Relaxed structures from a DFT study of the aqueous equilibrium [VO2(H2O)4]⁺ ⇌ [VO(OH)3] + 2 H2O + H⁺

They can include metastable forms and fragments. Learned potentials proposed many of the starting structures.

A dissolved species (8 H, 6 O and 1 V atoms, charge +1, singlet), relaxed in B3LYP-D4 in a continuum of water:
15
pbc="F F F"
V 0.851 -0.191 0.347
O 1.19 1.67 -0.462
O 1.367 0.133 1.83
O -0.442 -0.5 -1.472
O -0.159 -1.9 0.887
O 2.063 -0.901 -0.425
O -1.092 0.844 0.838
H 0.463 2.3 -0.31
H 1.377 1.686 -1.417
H -1.097 0.171 -1.724
H 0.075 -0.674 -2.276
H -0.753 -2.245 0.197
H -0.686 -1.837 1.703
H -1.931 0.501 0.489
H -1.228 0.943 1.795

A dissolved species (6 H, 5 O and 1 V atoms, charge +1, singlet), relaxed in B3LYP-D4 in a continuum of water:
12
pbc="F F F"
V 0.217 -0.067 -0.563
O -0.321 1.916 -0.505
O -0.682 -0.545 -1.792
O -0.345 0.16 1.427
O 0.452 -1.959 0.194
O 1.698 0.215 -1.09
H -0.827 -0.545 1.893
H -1.275 2.111 -0.483
H 0.519 -2.671 -0.466
H 1.177 -2.097 0.83
H 0.058 2.469 -1.211
H -0.67 1.013 1.765

A dissolved species (4 H, 4 O and 1 V atoms, charge +1, singlet), relaxed in B3LYP-D4 in a continuum of water:
9
pbc="F F F"
V 0.046 0.341 0.162
O -0.166 1.591 -0.742
O -0.068 -1.167 -1.057
O -1.186 0.243 1.385
O 1.616 0.371 0.907
H -0.128 -2.092 -0.747
H -0.446 -1.103 -1.955
H -1.982 0.81 1.393
H 2.314 1.007 0.654

A dissolved species (6 H, 5 O and 1 V atoms, charge +1, singlet), relaxed in B3LYP-D4 in a continuum of water:
12
pbc="F F F"
V -0.164 -0.005 -0.747
O 0.431 -0.061 1.249
O -1.559 0.516 -1.324
O 0.681 1.854 -0.602
O -0.855 -1.864 -0.243
O 0.767 -0.504 -1.944
H 0.657 0.752 1.733
H 0.014 -0.67 1.883
H 0.226 2.513 -0.047
H 1.629 1.906 -0.383
H -1.619 -1.916 0.359
H -0.207 -2.522 0.065

A dissolved species with 12 outer waters (32 H, 18 O and 1 V atoms, charge +1, singlet), relaxed in B3LYP-D4 in a continuum of water:
51
pbc="F F F"
V 1.086 -0.565 0.551
O 1.702 1.246 -0.1
O 1.567 -0.349 2.078
O -0.087 -0.522 -1.337
O -0.075 -2.182 0.969
O 2.267 -1.383 -0.184
O -0.824 0.557 1.134
H 1.199 2.038 0.223
H 1.884 1.365 -1.085
H -0.555 0.336 -1.523
H 0.472 -0.7 -2.142
H -0.866 -2.337 0.393
H -0.372 -2.257 1.932
H -1.671 0.404 0.652
H -1.048 0.432 2.091
O 3.306 -2.603 -2.442
H 2.995 -2.268 -1.571
H 3.078 -3.545 -2.446
O 0.022 1.833 5.284
H 0.68 2.068 4.579
H -0.392 2.672 5.537
O 2.274 1.547 -2.64
H 1.748 2.246 -3.057
H 1.984 0.704 -3.072
O -2.095 -2.253 -0.842
H -1.415 -1.71 -1.31
H -2.297 -3.004 -1.419
O -0.752 -2.335 3.485
H -1.499 -2.928 3.656
H -1.084 -1.423 3.686
O -1.511 1.731 -1.813
H -1.148 2.441 -1.26
H -2.27 1.38 -1.301
O -3.199 0.189 -0.217
H -4.023 0.256 0.288
H -3.09 -0.759 -0.452
O 1.448 -0.889 -3.5
H 2.12 -1.582 -3.293
H 1.045 -1.112 -4.373
O 0.135 3.092 1.041
H -0.483 2.325 1.088
H -0.331 3.806 0.579
O -1.525 0.25 3.747
H -1.015 0.847 4.361
H -2.463 0.43 3.913
O 0.289 -1.505 -5.92
H -0.655 -1.284 -5.946
H 0.674 -1.008 -6.659
O 1.756 2.244 3.222
H 1.251 2.737 2.545
H 1.763 1.328 2.874

A dissolved species with 12 outer waters (32 H, 18 O and 1 V atoms, charge +1, singlet), relaxed in B3LYP-D4 in a continuum of water:
51
pbc="F F F"
V 1.43 -0.671 0.21
O 1.429 1.314 -0.126
O 1.862 -0.564 1.76
O 0.274 -0.728 -1.805
O 0.823 -2.611 0.389
O 2.776 -0.973 -0.635
O -0.701 -0.275 0.646
H 0.617 1.829 0.184
H 1.568 1.605 -1.07
H -0.333 0.049 -1.897
H 0.938 -0.626 -2.522
H 0.32 -2.982 -0.382
H 0.241 -2.762 1.193
H -1.366 -0.968 0.411
H -0.789 -0.164 1.613
O -0.892 -2.905 2.404
H -1.667 -2.821 1.81
H -0.956 -3.792 2.833
O -0.398 -0.389 3.489
H 0.521 -0.351 3.155
H -0.667 -1.316 3.296
O -0.778 -3.205 -1.697
H -0.483 -2.321 -2.022
H -0.671 -3.833 -2.427
O 1.524 2.198 -2.659
H 1.932 1.423 -3.102
H 0.553 2.066 -2.715
O -0.691 2.743 0.436
H -0.412 3.693 0.41
H -1.059 2.558 1.335
O 0.301 5.264 0.163
H -0.3 5.884 -0.277
H 1.017 5.085 -0.498
O -2.507 -2.29 0.214
H -3.424 -2.094 -0.03
H -2.105 -2.75 -0.556
O 2.543 -0.285 -3.335
H 2.942 -0.61 -2.5
H 2.949 -0.793 -4.053
O -1.6 2.11 2.968
H -1.257 1.22 3.207
H -2.564 2.033 3.034
O -0.959 -5.348 3.647
H -0.737 -6.082 3.051
H -1.828 -5.584 4.009
O -1.135 1.609 -2.051
H -2.015 1.721 -2.44
H -1.162 2.039 -1.164
O 2.32 4.613 -1.578
H 2.086 3.779 -2.046
H 2.486 5.261 -2.28

A dissolved species with 12 outer waters (32 H, 18 O and 1 V atoms, charge +1, singlet), relaxed in B3LYP-D4 in a continuum of water:
51
pbc="F F F"
V 1.077 -0.601 0.649
O 1.826 1.245 0.266
O 1.432 -0.614 2.225
O 0.134 -0.302 -1.379
O -0.187 -2.183 0.749
O 2.285 -1.386 -0.083
O -0.795 0.535 1.125
H 1.188 2.012 0.307
H 2.34 1.331 -0.596
H -0.361 0.537 -1.555
H 0.79 -0.38 -2.115
H -0.845 -2.286 0.004
H -0.697 -2.27 1.612
H -1.608 0.372 0.575
H -1.082 0.425 2.065
O 3.21 1.452 -1.957
H 2.804 0.809 -2.587
H 3.107 2.322 -2.372
O -1.856 -2.173 -1.319
H -1.168 -1.602 -1.721
H -2.005 -2.937 -1.927
O -2.996 0.228 -0.433
H -2.811 -0.658 -0.81
H -2.626 0.858 -1.085
O 0.963 0.649 4.638
H 1.265 0.091 5.371
H 1.255 0.182 3.823
O -1.544 0.21 3.725
H -2.262 0.734 4.112
H -0.718 0.434 4.226
O -0.132 5.323 1.936
H 0.753 5.572 2.249
H -0.455 6.11 1.469
O -1.475 -2.427 3.026
H -1.616 -1.505 3.353
H -2.363 -2.797 2.902
O -1.295 1.988 -1.846
H -1.208 2.427 -2.705
H -0.904 2.598 -1.178
O -0.114 3.067 0.375
H -0.571 2.357 0.878
H -0.12 3.88 0.935
O 1.976 -0.52 -3.382
H 2.435 -1.377 -3.187
H 1.72 -0.541 -4.316
O 3.095 -2.75 -2.34
H 4.063 -2.805 -2.369
H 2.886 -2.35 -1.466
O -2.358 -4.353 -2.912
H -1.559 -4.791 -3.247
H -2.871 -4.142 -3.709

A dissolved species with 12 outer waters (32 H, 18 O and 1 V atoms, charge +1, singlet), relaxed in B3LYP-D4 in a continuum of water:
51
pbc="F F F"
V 0.873 -1.002 0.417
O 1.596 0.756 -0.252
O 1.533 -0.905 1.891
O -0.472 -0.755 -1.354
O -0.411 -2.515 0.896
O 1.874 -1.915 -0.459
O -0.844 0.244 1.212
H 1.121 1.578 0.071
H 1.721 0.852 -1.252
H -0.792 0.179 -1.483
H -0.014 -1.003 -2.197
H -1.263 -2.549 0.391
H -0.64 -2.572 1.876
H -1.739 0.248 0.784
H -1.001 0.133 2.182
O 1.532 3.501 2.932
H 2.447 3.75 2.732
H 1.593 2.599 3.329
O -2.593 -2.276 -0.704
H -1.906 -1.785 -1.216
H -2.908 -2.99 -1.279
O 1.474 0.926 3.937
H 1.606 0.267 3.214
H 2.1 0.679 4.635
O 0.12 2.739 0.708
H -0.373 1.978 1.092
H 0.623 3.123 1.469
O -0.927 -2.655 3.462
H -1.064 -1.719 3.746
H -1.757 -3.113 3.664
O 1.974 1.017 -2.832
H 1.653 0.168 -3.214
H 1.354 1.688 -3.193
O -3.269 0.403 -0.027
H -3.322 -0.523 -0.338
H -2.878 0.896 -0.774
O -1.101 0.028 3.927
H -1.775 0.533 4.407
H -0.228 0.433 4.147
O -1.364 1.793 -1.666
H -0.985 2.146 -2.502
H -0.921 2.304 -0.964
O 0.851 -1.379 -3.642
H 0.388 -1.52 -4.482
H 1.405 -2.183 -3.478
O 0.012 2.754 -3.876
H -0.264 2.527 -4.779
H 0.154 3.714 -3.89
O 2.449 -3.371 -2.735
H 2.301 -2.973 -1.848
H 2.056 -4.256 -2.685

A dissolved species with 12 outer waters (32 H, 18 O and 1 V atoms, charge +1, singlet), relaxed in B3LYP-D4 in a continuum of water:
51
pbc="F F F"
V 1.012 1.155 0.127
O 0.689 2.925 -0.863
O 1.287 1.834 1.566
O 0.115 0.372 -1.752
O 0.72 -0.704 0.855
O 2.467 0.888 -0.517
O -1.22 1.28 0.562
H -0.262 3.205 -0.941
H 1.022 2.863 -1.802
H -0.835 0.499 -2.007
H 0.397 -0.509 -2.103
H 0.219 -1.375 0.297
H 0.305 -0.733 1.777
H -1.745 0.48 0.304
H -1.399 1.409 1.527
O -0.544 -2.602 -0.479
H -0.204 -3.409 -0.031
H -0.078 -2.566 -1.347
O 0.989 -2.038 -2.65
H 1.933 -1.966 -2.34
H 1.011 -2.236 -3.597
O 1.443 2.287 -3.34
H 0.979 1.464 -3.073
H 0.903 2.665 -4.051
O -2.668 -0.891 -0.229
H -3.382 -1.215 0.339
H -2.012 -1.624 -0.299
O 0.339 3.309 3.703
H 0.187 4.229 3.435
H 0.775 2.885 2.929
O 3.392 -1.62 -1.52
H 3.269 -2.11 -0.672
H 3.194 -0.693 -1.273
O -2.479 0.776 -2.463
H -2.796 0.206 -1.73
H -2.551 1.689 -2.122
O -0.295 -0.785 3.256
H -0.879 -1.55 3.377
H -0.876 0.009 3.344
O -1.983 3.265 -1.059
H -2.48 4.029 -0.729
H -1.941 2.615 -0.316
O -1.675 1.57 3.23
H -2.553 1.77 3.588
H -1.067 2.295 3.526
O 0.767 -4.703 0.769
H 0.443 -5.052 1.615
H 0.937 -5.488 0.224
O 2.782 -2.703 0.97
H 2.168 -3.465 0.906
H 2.182 -1.939 1.081

A dissolved species with 12 outer waters (32 H, 18 O and 1 V atoms, charge +1, singlet), relaxed in B3LYP-D4 in a continuum of water:
51
pbc="F F F"
V 1.786 -0.478 0.305
O 2.052 1.418 -0.336
O 2.427 -0.293 1.776
O 0.398 -0.584 -1.526
O 0.936 -2.276 0.736
O 2.965 -1.076 -0.633
O -0.132 0.319 0.96
H 1.353 2.094 -0.097
H 2.215 1.537 -1.325
H -0.142 0.243 -1.672
H 0.955 -0.699 -2.325
H 0.235 -2.605 0.117
H 0.573 -2.398 1.673
H -0.976 -0.117 0.68
H -0.245 0.515 1.92
O -0.665 0.744 3.617
H -0.772 1.64 3.969
H 0.122 0.354 4.069
O 0.095 2.733 -4.138
H 0.031 3.695 -4.247
H -0.059 2.371 -5.026
O 1.537 -0.669 4.338
H 2.18 -0.617 5.062
H 2.031 -0.486 3.506
O -1.044 1.645 -1.874
H -2.011 1.452 -1.81
H -0.852 2.028 -2.757
O -2.513 -0.912 0.437
H -2.208 -1.73 -0.01
H -2.651 -1.138 1.386
O 0.162 3.275 -0.069
H -0.308 3.271 0.778
H -0.411 2.754 -0.688
O -3.607 0.936 -1.264
H -3.323 0.233 -0.632
H -4.142 0.479 -1.93
O -1.071 -2.781 -1.006
H -0.644 -2.025 -1.477
H -1.158 -3.503 -1.646
O 2.466 1.774 -2.914
H 1.659 2.134 -3.343
H 2.537 0.853 -3.248
O 2.479 -0.963 -3.332
H 2.891 -1.215 -2.477
H 2.712 -1.653 -3.971
O 0.011 -2.676 3.148
H 0.543 -2.074 3.713
H -0.9 -2.306 3.185
O -2.428 -1.3 3.155
H -3.136 -1.442 3.801
H -1.951 -0.484 3.44
